Relaxed structures: R-3m PtCoO2(0001) on Cmcm Ca3VN3(010)

13 cells of PtCoO2(0001) on 2 of Ca3VN3(010), with [7-5-20] along [101]; the film is strained by −0.6% and −3.4% in the plane and +0.9% along its normal. The learned potential PET-MAD placed the film on the substrate, for up to three pairs of terminations. DFT then relaxed up to 6 Å on each side of the interface, with the rest of the substrate held and the rest of the film rigid, and the same atoms of each slab alone.

The interface (60 Ca, 26 Co, 60 N, 52 O, 26 Pt and 20 V atoms), relaxed in r2SCAN+rVV10:
244
Lattice="5.0464 8.4955 0 -5.0464 8.4955 0 0 0 50.4" pbc="T T F"
Ca 1.262 4.247 7.153
Ca 1.262 12.742 7.153
Ca -1.259 6.57 7.437
Ca 3.787 6.57 7.437
Ca -1.262 10.415 7.438
Ca 3.784 10.415 7.438
N -1.269 4.245 7.505
N -3.795 6.802 7.523
N 1.251 6.802 7.523
N -3.791 10.178 7.524
N 1.256 10.178 7.524
N -1.269 12.74 7.505
V -3.781 8.492 8.171
V 1.265 8.492 8.171
V -1.259 4.245 9.294
V -1.259 12.74 9.294
N -1.263 2.587 10.002
N -1.264 5.906 9.998
N -3.785 8.493 9.979
N 1.261 8.493 9.979
N -1.263 11.082 10.002
N -1.264 14.401 9.998
Ca 1.263 2.417 10.069
Ca 1.26 6.073 10.069
Ca 1.263 10.913 10.069
Ca 1.26 14.568 10.069
Ca -1.26 8.493 10.162
Ca 3.786 8.493 10.162
Ca -1.262 2.432 12.446
Ca -1.262 6.063 12.446
Ca -3.785 8.495 12.372
Ca 1.262 8.495 12.372
Ca -1.262 10.928 12.446
Ca -1.262 14.559 12.446
N 1.262 2.605 12.537
N 1.262 5.891 12.537
N 1.262 11.1 12.537
N 1.262 14.386 12.537
N -1.262 8.495 12.564
N 3.785 8.495 12.564
V 1.262 4.248 13.288
V 1.262 12.743 13.288
V -1.262 8.495 14.377
V 3.785 8.495 14.377
N 1.262 4.248 15.101
N -1.262 6.852 15.128
N 3.785 6.852 15.128
N -1.262 10.139 15.128
N 3.785 10.139 15.128
N 1.262 12.743 15.101
Ca -3.785 6.68 15.22
Ca 1.262 6.68 15.22
Ca -3.785 10.311 15.22
Ca 1.262 10.311 15.22
Ca -1.262 4.248 15.293
Ca -1.262 12.743 15.293
Ca 1.262 4.248 17.53
Ca 1.262 12.743 17.53
Ca -1.262 6.68 17.604
Ca 3.785 6.68 17.604
Ca -1.262 10.311 17.604
Ca 3.785 10.311 17.604
N -1.262 4.248 17.723
N -3.785 6.852 17.696
N 1.262 6.852 17.696
N -3.785 10.139 17.696
N 1.262 10.139 17.696
N -1.262 12.743 17.723
V -3.785 8.495 18.447
V 1.262 8.495 18.447
V -1.262 4.248 19.536
V -1.262 12.743 19.536
N -1.262 2.605 20.287
N -1.262 5.891 20.287
N -3.785 8.495 20.26
N 1.262 8.495 20.26
N -1.262 11.1 20.287
N -1.262 14.386 20.287
Ca 1.262 2.432 20.378
Ca 1.262 6.063 20.378
Ca 1.262 10.928 20.378
Ca 1.262 14.559 20.378
Ca -1.262 8.495 20.452
Ca 3.785 8.495 20.452
Ca -3.785 8.495 22.689
Ca 1.262 8.495 22.689
Ca -1.262 2.432 22.763
Ca -1.262 6.063 22.763
Ca -1.262 10.928 22.763
Ca -1.262 14.559 22.763
N 1.262 2.605 22.854
N 1.262 5.891 22.854
N -1.262 8.495 22.881
N 3.785 8.495 22.881
N 1.262 11.1 22.854
N 1.262 14.386 22.854
V 1.262 4.248 23.606
V 1.262 12.743 23.606
V -1.262 8.495 24.694
V 3.785 8.495 24.694
N 1.262 4.248 25.418
N -1.262 6.852 25.446
N 3.785 6.852 25.446
N -1.262 10.139 25.446
N 3.785 10.139 25.446
N 1.262 12.743 25.418
Ca -3.785 6.68 25.537
Ca 1.262 6.68 25.537
Ca -3.785 10.311 25.537
Ca 1.262 10.311 25.537
Ca -1.262 4.248 25.611
Ca -1.262 12.743 25.611
N -3.811 6.834 27.847
Ca 1.202 12.697 27.839
N -1.371 4.352 27.906
Ca -1.275 6.75 27.877
N 1.232 6.959 27.918
N -3.751 9.836 27.856
N 1.334 10.1 27.939
Ca -1.328 10.29 27.911
Ca 3.727 6.663 28.011
N -1.193 12.693 28.025
Ca 3.928 10.309 28.132
Ca 1.234 4.412 28.297
V -3.919 8.328 28.763
V 1.223 8.534 28.798
N 4.654 8.319 29.604
V -1.575 4.428 29.681
V -1.248 12.572 29.859
N -1.456 6.09 30.205
N -1.649 10.923 30.175
N -0.507 3.238 30.315
N 2.551 5.154 30.326
N 1.52 8.51 30.527
Ca 1.404 2.446 31.429
Ca 0.551 6.189 31.394
Ca 3.394 7.242 31.401
Ca 2.831 10.443 31.549
Ca -3.325 6.333 31.626
Ca -0.301 9.645 31.585
O 3.047 8.828 33.232
O 1.083 10.762 33.197
O -0.077 15.362 33.193
O -1.24 2.944 33.309
O 1.456 3.621 33.311
O -0.475 5.562 33.323
O 2.222 6.241 33.255
O -2.405 7.529 33.27
O 0.271 8.145 33.268
O -4.349 9.509 33.255
O -1.686 10.136 33.281
O -0.863 12.75 33.266
O 1.867 13.388 33.283
Co -0.081 4.032 34.297
Co 2.651 4.689 34.255
Co -2.019 5.984 34.297
Co 0.694 6.642 34.309
Co 3.421 7.295 34.278
Co -3.959 7.957 34.255
Co -1.255 8.598 34.291
Co 1.473 9.241 34.257
Co 4.205 9.906 34.284
Co -3.193 10.572 34.306
Co -0.476 11.228 34.251
Co 2.25 11.859 34.275
Co 0.301 13.817 34.253
O 0.313 2.49 35.285
O -1.64 4.442 35.28
O 1.103 5.11 35.28
O -3.573 6.42 35.259
O -0.849 7.067 35.286
O 1.89 7.728 35.269
O 4.6 8.362 35.26
O -2.8 9.022 35.275
O -0.062 9.676 35.256
O 2.641 10.318 35.259
O -1.996 11.653 35.267
O 0.699 12.292 35.254
O -1.229 14.263 35.255
Pt 0.31 2.489 37.269
Pt -1.638 4.446 37.266
Pt 1.089 5.104 37.265
Pt -3.572 6.412 37.256
Pt -0.854 7.063 37.269
Pt 1.873 7.72 37.263
Pt 4.587 8.368 37.259
Pt -2.798 9.023 37.264
Pt -0.073 9.673 37.256
Pt 2.636 10.327 37.258
Pt -2.009 11.642 37.26
Pt 0.695 12.291 37.255
Pt -1.24 14.255 37.256
O 0.316 2.492 39.264
O -1.625 4.453 39.264
O 1.092 5.106 39.264
O -3.566 6.413 39.264
O -0.849 7.067 39.264
O 1.869 7.72 39.264
O 4.586 8.374 39.264
O -2.79 9.027 39.264
O -0.072 9.681 39.264
O 2.645 10.334 39.264
O -2.013 11.641 39.264
O 0.704 12.295 39.264
O -1.237 14.255 39.264
Co -1.227 2.916 40.257
Co 1.49 3.57 40.257
Co -0.451 5.53 40.257
Co 2.267 6.184 40.257
Co -2.392 7.491 40.257
Co 0.326 8.144 40.257
Co 3.043 8.798 40.257
Co -4.332 9.451 40.257
Co -1.615 10.105 40.257
Co 1.102 10.758 40.257
Co -0.839 12.719 40.257
Co 1.879 13.372 40.257
Co -0.062 15.333 40.257
O -0.054 3.996 41.214
O 2.664 4.649 41.214
O -1.995 5.956 41.214
O 0.723 6.61 41.214
O 3.44 7.263 41.214
O -3.936 7.917 41.214
O -1.218 8.57 41.214
O 1.499 9.224 41.214
O 4.216 9.877 41.214
O -3.159 10.531 41.214
O -0.442 11.184 41.214
O 2.275 11.838 41.214
O 0.334 13.798 41.214
Pt -0.832 1.412 43.366
Pt -0.055 4.026 43.366
Pt 2.662 4.68 43.366
Pt -1.996 5.987 43.366
Pt 0.721 6.64 43.366
Pt 3.438 7.294 43.366
Pt -3.937 7.947 43.366
Pt -1.22 8.601 43.366
Pt 1.497 9.254 43.366
Pt -3.161 10.561 43.366
Pt -0.444 11.215 43.366
Pt 2.274 11.868 43.366
Pt 0.333 13.829 43.366

The strained slab of R-3m PtCoO2(0001) alone (26 Co, 52 O and 26 Pt atoms), relaxed in r2SCAN+rVV10:
104
Lattice="5.0464 8.4955 0 -5.0464 8.4955 0 0 0 23.04" pbc="T T F"
O -1.209 2.907 6.491
O 1.508 3.56 6.492
O -0.432 5.521 6.491
O 2.285 6.174 6.492
O -2.373 7.481 6.492
O 0.344 8.135 6.491
O 3.061 8.789 6.492
O -4.314 9.442 6.491
O -1.597 10.095 6.492
O 1.121 10.749 6.491
O -0.821 12.709 6.492
O 1.897 13.363 6.492
O -0.044 15.323 6.492
Co -0.814 1.374 7.395
Co -0.038 3.988 7.395
Co 2.68 4.642 7.395
Co -1.978 5.949 7.395
Co 0.739 6.602 7.395
Co 3.456 7.256 7.395
Co -3.919 7.909 7.395
Co -1.202 8.563 7.395
Co 1.515 9.216 7.395
Co -3.143 10.523 7.395
Co -0.426 11.177 7.395
Co 2.292 11.83 7.395
Co 0.351 13.791 7.395
O 0.361 2.452 8.425
O -1.58 4.412 8.425
O 1.137 5.065 8.425
O -3.521 6.372 8.425
O -0.804 7.026 8.425
O 1.914 7.68 8.425
O 4.631 8.333 8.425
O -2.744 8.986 8.425
O -0.027 9.64 8.425
O 2.69 10.293 8.425
O -1.968 11.6 8.425
O 0.749 12.254 8.425
O -1.191 14.215 8.425
Pt 0.358 2.454 10.407
Pt -1.583 4.415 10.407
Pt 1.134 5.068 10.407
Pt -3.524 6.375 10.407
Pt -0.807 7.029 10.407
Pt 1.91 7.682 10.407
Pt 4.628 8.336 10.407
Pt -2.748 8.989 10.407
Pt -0.031 9.643 10.407
Pt 2.687 10.296 10.407
Pt -1.971 11.603 10.407
Pt 0.746 12.257 10.407
Pt -1.195 14.217 10.407
O 0.356 2.454 12.415
O -1.585 4.415 12.415
O 1.132 5.068 12.415
O -3.526 6.375 12.415
O -0.809 7.029 12.415
O 1.908 7.682 12.415
O 4.626 8.336 12.415
O -2.75 8.989 12.415
O -0.033 9.643 12.415
O 2.685 10.296 12.415
O -1.973 11.603 12.415
O 0.744 12.257 12.415
O -1.197 14.217 12.415
Co -1.187 2.878 13.407
Co 1.53 3.532 13.407
Co -0.411 5.492 13.407
Co 2.307 6.146 13.407
Co -2.352 7.453 13.407
Co 0.366 8.106 13.407
Co 3.083 8.76 13.407
Co -4.293 9.413 13.407
Co -1.575 10.067 13.407
Co 1.142 10.72 13.407
Co -0.799 12.681 13.407
Co 1.918 13.334 13.407
Co -0.023 15.295 13.407
O -0.79 1.344 14.365
O -0.014 3.958 14.365
O 2.703 4.611 14.365
O -1.955 5.918 14.365
O 0.763 6.572 14.365
O 3.48 7.225 14.365
O -3.896 7.879 14.365
O -1.178 8.532 14.365
O 1.539 9.186 14.365
O -3.119 10.492 14.365
O -0.402 11.146 14.365
O 2.315 11.8 14.365
O 0.374 13.76 14.365
Pt -0.792 1.374 16.517
Pt -0.016 3.988 16.517
Pt 2.702 4.641 16.517
Pt -1.957 5.948 16.517
Pt 0.761 6.602 16.517
Pt 3.478 7.255 16.517
Pt -3.898 7.909 16.517
Pt -1.18 8.562 16.517
Pt 1.537 9.216 16.517
Pt -3.121 10.523 16.517
Pt -0.404 11.176 16.517
Pt 2.314 11.83 16.517
Pt 0.373 13.79 16.517

The interface (60 Ca, 26 Co, 60 N, 52 O, 26 Pt and 20 V atoms), relaxed in r2SCAN+rVV10:
244
Lattice="5.0464 8.4955 0 -5.0464 8.4955 0 0 0 50.4" pbc="T T F"
Ca 1.262 4.247 7.208
Ca 1.262 12.742 7.208
Ca -1.259 6.57 7.493
Ca 3.787 6.57 7.493
Ca -1.262 10.415 7.493
Ca 3.784 10.415 7.493
N -1.269 4.245 7.561
N -3.795 6.802 7.579
N 1.251 6.802 7.579
N -3.791 10.178 7.58
N 1.256 10.178 7.58
N -1.269 12.74 7.561
V -3.781 8.492 8.227
V 1.265 8.492 8.227
V -1.259 4.245 9.349
V -1.259 12.74 9.349
N -3.785 8.493 10.034
N 1.261 8.493 10.034
Ca 1.263 2.417 10.125
N -1.263 2.587 10.057
N -1.264 5.906 10.053
Ca 1.26 6.073 10.124
Ca 1.263 10.913 10.125
N -1.263 11.082 10.057
N -1.264 14.401 10.053
Ca 1.26 14.568 10.124
Ca -1.26 8.493 10.218
Ca 3.786 8.493 10.218
Ca -3.785 8.495 12.427
Ca 1.262 8.495 12.427
Ca -1.262 2.432 12.501
Ca -1.262 6.063 12.501
Ca -1.262 10.928 12.501
Ca -1.262 14.559 12.501
N 1.262 2.605 12.592
N 1.262 5.891 12.592
N -1.262 8.495 12.619
N 3.785 8.495 12.619
N 1.262 11.1 12.592
N 1.262 14.386 12.592
V 1.262 4.248 13.344
V 1.262 12.743 13.344
V -1.262 8.495 14.432
V 3.785 8.495 14.432
N 1.262 4.248 15.156
N -1.262 6.852 15.183
N 3.785 6.852 15.183
N -1.262 10.139 15.183
N 3.785 10.139 15.183
N 1.262 12.743 15.156
Ca -1.262 4.248 15.349
Ca -3.785 6.68 15.275
Ca 1.262 6.68 15.275
Ca -3.785 10.311 15.275
Ca 1.262 10.311 15.275
Ca -1.262 12.743 15.349
Ca 1.262 4.248 17.586
Ca 1.262 12.743 17.586
Ca -1.262 6.68 17.66
Ca 3.785 6.68 17.66
Ca -1.262 10.311 17.66
Ca 3.785 10.311 17.66
N -1.262 4.248 17.778
N -3.785 6.852 17.751
N 1.262 6.852 17.751
N -3.785 10.139 17.751
N 1.262 10.139 17.751
N -1.262 12.743 17.778
V -3.785 8.495 18.502
V 1.262 8.495 18.502
V -1.262 4.248 19.591
V -1.262 12.743 19.591
N -1.262 2.605 20.342
N -1.262 5.891 20.342
N -3.785 8.495 20.315
N 1.262 8.495 20.315
N -1.262 11.1 20.342
N -1.262 14.386 20.342
Ca 1.262 2.432 20.433
Ca 1.262 6.063 20.433
Ca 1.262 10.928 20.433
Ca 1.262 14.559 20.433
Ca -1.262 8.495 20.507
Ca 3.785 8.495 20.507
Ca -3.785 8.495 22.744
Ca 1.262 8.495 22.744
Ca -1.262 2.432 22.818
Ca -1.262 6.063 22.818
Ca -1.262 10.928 22.818
Ca -1.262 14.559 22.818
N 1.262 2.605 22.91
N 1.262 5.891 22.91
N -1.262 8.495 22.937
N 3.785 8.495 22.937
N 1.262 11.1 22.91
N 1.262 14.386 22.91
V 1.262 4.248 23.661
V 1.262 12.743 23.661
V -1.262 8.495 24.75
V 3.785 8.495 24.75
N 1.262 4.248 25.474
N -1.262 6.852 25.501
N 3.785 6.852 25.501
N -1.262 10.139 25.501
N 3.785 10.139 25.501
N 1.262 12.743 25.474
Ca -3.785 6.68 25.592
Ca 1.262 6.68 25.592
Ca -3.785 10.311 25.592
Ca 1.262 10.311 25.592
Ca -1.262 4.248 25.666
Ca -1.262 12.743 25.666
Ca 1.276 4.268 27.92
N 1.31 6.751 27.945
Ca -1.262 10.295 27.94
Ca 3.802 10.355 27.946
Ca 1.28 12.716 27.93
Ca 3.81 6.646 27.958
Ca -1.243 6.707 27.951
N 1.293 10.229 27.962
N -3.799 6.887 28.113
N -3.81 10.138 28.119
N -1.246 4.307 28.226
N -1.24 12.691 28.236
V 1.313 8.486 28.557
V -3.742 8.509 28.913
V -1.234 4.422 30.061
V -1.217 12.601 30.073
N 1.339 8.467 30.257
Ca 1.339 6.149 30.619
Ca 1.214 2.403 30.697
N -3.501 8.49 30.717
Ca 1.336 10.751 30.656
Ca 1.201 14.659 30.675
N -1.106 6.066 30.814
Ca -1.094 8.507 30.785
N -1.351 2.86 30.89
Ca 3.73 8.545 30.883
N -1.416 10.99 30.861
N -1.246 14.184 30.862
Pt -1.545 3.583 32.888
Pt 1.147 4.324 32.921
Pt -0.859 6.297 32.893
Pt -2.947 8.349 32.947
Pt -1.834 10.919 32.915
Pt -1.259 13.626 32.891
Pt 0.219 1.699 33.134
Pt 1.933 7.04 33.126
Pt 2.612 9.611 33.136
Pt 0.702 11.699 33.093
Pt 0.084 8.97 33.155
Pt 1.63 14.076 33.172
Pt -0.401 16.055 33.163
O -1.612 3.732 35.114
O -0.829 6.356 35.089
O -2.797 8.313 35.084
O -2.002 10.92 35.092
O -1.231 13.536 35.115
O 1.106 4.39 35.195
O 0.723 11.548 35.249
O 0.316 1.775 35.265
O 1.879 7.009 35.284
O -0.059 8.958 35.258
O 2.656 9.602 35.313
O 1.47 14.203 35.262
O -0.471 16.163 35.306
Co -0.439 4.821 36.13
Co -2.381 6.781 36.143
Co -1.62 9.393 36.141
Co -0.841 11.998 36.143
Co -1.218 2.214 36.204
Co 1.505 2.864 36.162
Co 2.272 5.453 36.173
Co 0.323 7.417 36.188
Co -4.32 8.738 36.199
Co 1.104 10.043 36.233
Co 1.898 12.652 36.181
Co -0.065 14.607 36.201
Co 3.047 8.079 36.257
O -0.032 3.307 37.17
O -1.976 5.258 37.157
O 0.724 5.876 37.172
O 3.444 6.516 37.197
O -3.914 7.19 37.18
O -1.228 7.862 37.16
O 1.48 8.492 37.21
O 4.243 9.178 37.209
O -3.137 9.821 37.165
O -0.472 10.471 37.173
O 2.289 11.132 37.195
O -2.365 12.42 37.161
O 0.34 13.057 37.175
Pt -0.046 3.28 39.187
Pt -1.987 5.241 39.187
Pt 0.73 5.894 39.187
Pt 3.448 6.548 39.187
Pt -3.928 7.201 39.187
Pt -1.211 7.855 39.187
Pt 1.507 8.508 39.187
Pt 4.224 9.162 39.187
Pt -3.152 9.815 39.187
Pt -0.434 10.469 39.187
Pt 2.283 11.122 39.187
Pt -2.375 12.429 39.187
Pt 0.342 13.083 39.187
O -0.045 3.284 41.155
O -1.986 5.244 41.155
O 0.732 5.897 41.155
O 3.449 6.551 41.155
O -3.927 7.205 41.155
O -1.209 7.858 41.155
O 1.508 8.511 41.155
O 4.225 9.165 41.155
O -3.15 9.819 41.155
O -0.433 10.472 41.155
O 2.284 11.126 41.155
O -2.374 12.432 41.155
O 0.343 13.086 41.155
Co 0.354 1.746 42.181
Co -1.587 3.707 42.181
Co 1.13 4.36 42.181
Co -0.811 6.321 42.181
Co 1.906 6.974 42.181
Co -2.752 8.281 42.181
Co -0.035 8.935 42.181
Co 2.683 9.588 42.181
Co -1.976 10.895 42.181
Co 0.742 11.549 42.181
Co -1.199 13.509 42.181
Co 1.518 14.163 42.181
Co -0.423 16.123 42.181
O -1.193 2.174 43.076
O 1.524 2.828 43.076
O -0.417 4.788 43.076
O 2.3 5.441 43.076
O -2.358 6.749 43.076
O 0.359 7.402 43.076
O 3.077 8.056 43.076
O -4.299 8.709 43.076
O -1.581 9.363 43.076
O 1.136 10.016 43.076
O -0.805 11.976 43.076
O 1.912 12.63 43.076
O -0.029 14.591 43.076

The strained slab of R-3m PtCoO2(0001) alone (26 Co, 52 O and 26 Pt atoms), relaxed in r2SCAN+rVV10:
104
Lattice="5.0464 8.4955 0 -5.0464 8.4955 0 0 0 23.04" pbc="T T F"
Pt 0.39 1.773 6.551
Pt -1.551 3.734 6.551
Pt 1.166 4.387 6.551
Pt -0.775 6.348 6.551
Pt 1.942 7.001 6.551
Pt -2.716 8.308 6.551
Pt 0.002 8.962 6.551
Pt 2.719 9.615 6.551
Pt -1.939 10.922 6.551
Pt 0.778 11.576 6.551
Pt -1.163 13.536 6.551
Pt 1.554 14.19 6.552
Pt -0.387 16.15 6.551
O 0.377 1.783 8.632
O -1.564 3.744 8.632
O 1.153 4.397 8.632
O -0.788 6.358 8.632
O 1.93 7.012 8.632
O -2.729 8.318 8.632
O -0.012 8.972 8.632
O 2.706 9.625 8.632
O -1.952 10.932 8.632
O 0.765 11.586 8.632
O -1.176 13.546 8.632
O 1.541 14.2 8.632
O -0.4 16.16 8.632
Co -1.167 2.208 9.618
Co 1.551 2.862 9.618
Co -0.39 4.822 9.618
Co 2.327 5.476 9.618
Co -2.331 6.783 9.618
Co 0.386 7.436 9.618
Co 3.103 8.09 9.618
Co -4.272 8.743 9.618
Co -1.555 9.397 9.618
Co 1.162 10.05 9.618
Co -0.779 12.011 9.618
Co 1.939 12.665 9.618
Co -0.002 14.625 9.618
O 0.006 3.287 10.616
O -1.934 5.247 10.616
O 0.783 5.901 10.616
O 3.5 6.554 10.616
O -3.875 7.208 10.616
O -1.158 7.861 10.616
O 1.559 8.515 10.616
O 4.277 9.168 10.616
O -3.099 9.822 10.616
O -0.382 10.475 10.616
O 2.336 11.129 10.616
O -2.322 12.436 10.616
O 0.395 13.089 10.616
Pt 0.006 3.288 12.624
Pt -1.935 5.249 12.624
Pt 0.783 5.902 12.624
Pt 3.5 6.556 12.624
Pt -3.876 7.209 12.624
Pt -1.158 7.863 12.624
Pt 1.559 8.516 12.624
Pt 4.276 9.17 12.624
Pt -3.099 9.823 12.624
Pt -0.382 10.477 12.624
Pt 2.335 11.13 12.624
Pt -2.323 12.437 12.624
Pt 0.395 13.091 12.624
O 0.008 3.291 14.593
O -1.933 5.252 14.593
O 0.784 5.905 14.593
O 3.502 6.559 14.593
O -3.874 7.212 14.593
O -1.157 7.866 14.593
O 1.561 8.519 14.593
O 4.278 9.173 14.593
O -3.098 9.826 14.593
O -0.38 10.48 14.593
O 2.337 11.133 14.593
O -2.321 12.44 14.593
O 0.396 13.094 14.593
Co 0.406 1.754 15.619
Co -1.535 3.715 15.619
Co 1.183 4.368 15.619
Co -0.758 6.329 15.619
Co 1.959 6.982 15.619
Co -2.699 8.289 15.619
Co 0.018 8.943 15.619
Co 2.735 9.596 15.619
Co -1.923 10.903 15.619
Co 0.794 11.556 15.619
Co -1.147 13.517 15.619
Co 1.571 14.171 15.619
Co -0.37 16.131 15.619
O -1.141 2.182 16.513
O 1.577 2.836 16.513
O -0.364 4.796 16.513
O 2.353 5.449 16.513
O -2.305 6.756 16.513
O 0.412 7.41 16.513
O 3.129 8.063 16.513
O -4.246 8.717 16.513
O -1.529 9.37 16.513
O 1.188 10.024 16.513
O -0.753 11.984 16.513
O 1.965 12.638 16.513
O 0.024 14.598 16.513
